Relaxed structures: In0.25Al0.625Ga0.125N/GaN on GaN(10−10)

Each layer is strained to the substrate's lattice, and an alloy is one quasirandom cell.

Bulk In0.25Al0.625Ga0.125N, strained in its (10-10) plane (10 Al, 2 Ga, 4 In and 16 N atoms), relaxed in r2SCAN+rVV10:
32
Lattice="10.362 0 0 0 6.364 0 0 -3.182 5.6115" pbc="T T T"
N 0.456 1.604 0.777
N 0.504 4.758 0.797
Al 3.962 1.581 0.917
N 5.89 1.59 0.948
Al 8.97 1.594 0.917
Al 3.932 4.784 0.939
Al 9.023 4.763 0.928
N 5.826 4.779 1.059
N 3.382 0.011 1.728
In 1.263 0.012 1.846
N 3.434 3.173 1.833
Al 6.513 -0.011 1.857
N 8.439 -0.008 1.871
In 1.302 3.167 1.864
Al 6.459 3.197 1.877
N 8.398 3.184 1.889
N 5.972 -0.093 3.632
N 5.793 3.285 3.644
Al 9.072 -0.015 3.742
Al 9.075 3.187 3.739
In 3.865 -0.012 3.766
Ga 3.849 3.199 3.775
N 0.627 -0.008 3.867
N 0.604 3.188 3.857
Al 1.212 -1.606 4.707
Ga 6.526 -1.603 4.662
N 8.472 -1.604 4.665
Al 1.206 1.605 4.705
In 6.518 1.617 4.683
N 8.619 1.59 4.666
N 3.125 -1.682 4.819
N 3.145 1.684 4.807

A superlattice of the two layers (20 Al, 36 Ga, 8 In and 64 N atoms), relaxed in r2SCAN:
128
Lattice="10.362 0 0 0 6.364 0 0 0 22.2455" pbc="T T T"
N 0.457 1.608 0.776
N 0.458 4.754 0.772
Al 3.98 1.603 0.913
Al 3.979 4.762 0.903
N 5.888 1.592 1.001
Al 8.968 1.599 0.962
N 5.884 4.774 0.952
Al 8.972 4.763 0.955
N 3.382 6.363 1.663
N 3.437 3.184 1.83
Al 6.521 6.342 1.836
In 1.256 6.362 1.827
In 1.301 3.182 1.856
Al 6.47 3.206 1.865
N 8.402 3.184 1.924
N 8.445 6.36 1.902
N 5.798 3.296 3.628
N 5.964 6.256 3.607
In 3.856 6.349 3.721
Ga 3.855 3.202 3.764
Al 9.082 3.189 3.751
Al 9.081 6.349 3.75
N 0.611 3.19 3.859
N 0.639 6.355 3.864
In 6.518 1.611 4.649
Al 1.218 1.606 4.705
N 8.622 1.589 4.666
Al 1.222 4.758 4.712
Ga 6.531 4.763 4.652
N 8.48 4.763 4.667
N 3.157 1.68 4.783
N 3.133 4.687 4.8
N 0.518 1.578 6.417
N 0.473 4.785 6.403
Al 3.939 1.602 6.526
Al 9.032 1.582 6.526
Al 3.966 4.762 6.506
N 5.894 4.772 6.542
Al 8.983 4.776 6.518
N 5.836 1.597 6.647
N 3.389 3.192 7.321
Al 6.521 3.174 7.447
N 3.439 6.355 7.412
Al 6.469 0.012 7.463
N 8.408 0.002 7.475
In 1.271 3.192 7.486
N 8.449 3.175 7.461
In 1.309 6.352 7.498
N 5.814 0.093 9.231
N 5.99 3.102 9.225
Ga 3.874 0.014 9.338
Al 9.079 0.006 9.309
Al 9.077 3.168 9.318
In 3.887 3.171 9.363
N 0.595 0.008 9.503
N 0.624 3.173 9.525
Ga 6.531 1.58 10.24
N 8.486 1.578 10.207
N 8.631 4.775 10.211
N 3.114 1.482 10.348
Al 1.221 4.793 10.347
In 6.525 4.802 10.309
N 3.132 4.882 10.344
Al 1.228 1.57 10.35
N 0.646 1.588 12.134
Ga 3.865 1.567 12.14
N 5.836 1.589 12.087
Ga 9.06 1.587 12.096
N 0.684 4.776 12.147
Ga 9.105 4.773 12.115
Ga 3.821 4.796 12.175
N 5.763 4.775 12.268
N 8.416 3.183 13.025
N 8.416 6.36 13.029
Ga 1.283 0.01 13.073
N 3.23 0.016 13.111
Ga 6.459 0.017 13.089
Ga 1.284 3.172 13.06
N 3.236 3.167 13.062
Ga 6.457 3.166 13.081
N 0.639 0.001 14.899
Ga 3.879 0.004 14.931
N 5.832 0.013 14.925
Ga 9.052 0 14.888
N 0.644 3.181 14.892
Ga 3.876 3.178 14.906
N 5.83 3.169 14.919
Ga 9.054 3.181 14.884
Ga 1.281 1.591 15.813
N 3.235 1.595 15.84
Ga 6.471 1.593 15.85
N 8.421 1.592 15.819
Ga 1.283 4.772 15.809
N 3.239 4.769 15.832
Ga 6.466 4.772 15.828
N 8.418 4.771 15.815
N 0.645 1.59 17.641
N 0.644 4.774 17.638
Ga 3.878 1.591 17.676
N 5.83 1.591 17.681
Ga 9.057 1.59 17.669
Ga 3.879 4.773 17.673
N 5.832 4.773 17.671
Ga 9.054 4.773 17.666
Ga 1.284 3.182 18.549
Ga 1.285 0 18.553
Ga 6.467 0 18.599
N 8.42 0 18.602
N 3.238 3.183 18.59
Ga 6.47 3.182 18.596
N 8.421 3.182 18.598
N 3.24 6.363 18.599
N 0.656 0.001 20.376
Ga 3.864 0.001 20.45
N 5.82 0.004 20.437
N 0.651 3.181 20.366
Ga 3.87 3.182 20.429
N 5.824 3.179 20.432
Ga 9.058 3.181 20.45
Ga 9.059 0.001 20.455
Ga 1.28 1.596 21.293
Ga 1.279 4.767 21.289
Ga 6.471 4.772 21.338
N 3.259 1.606 21.399
Ga 6.468 1.593 21.36
N 8.407 1.592 21.395
N 3.255 4.758 21.393
N 8.41 4.771 21.389
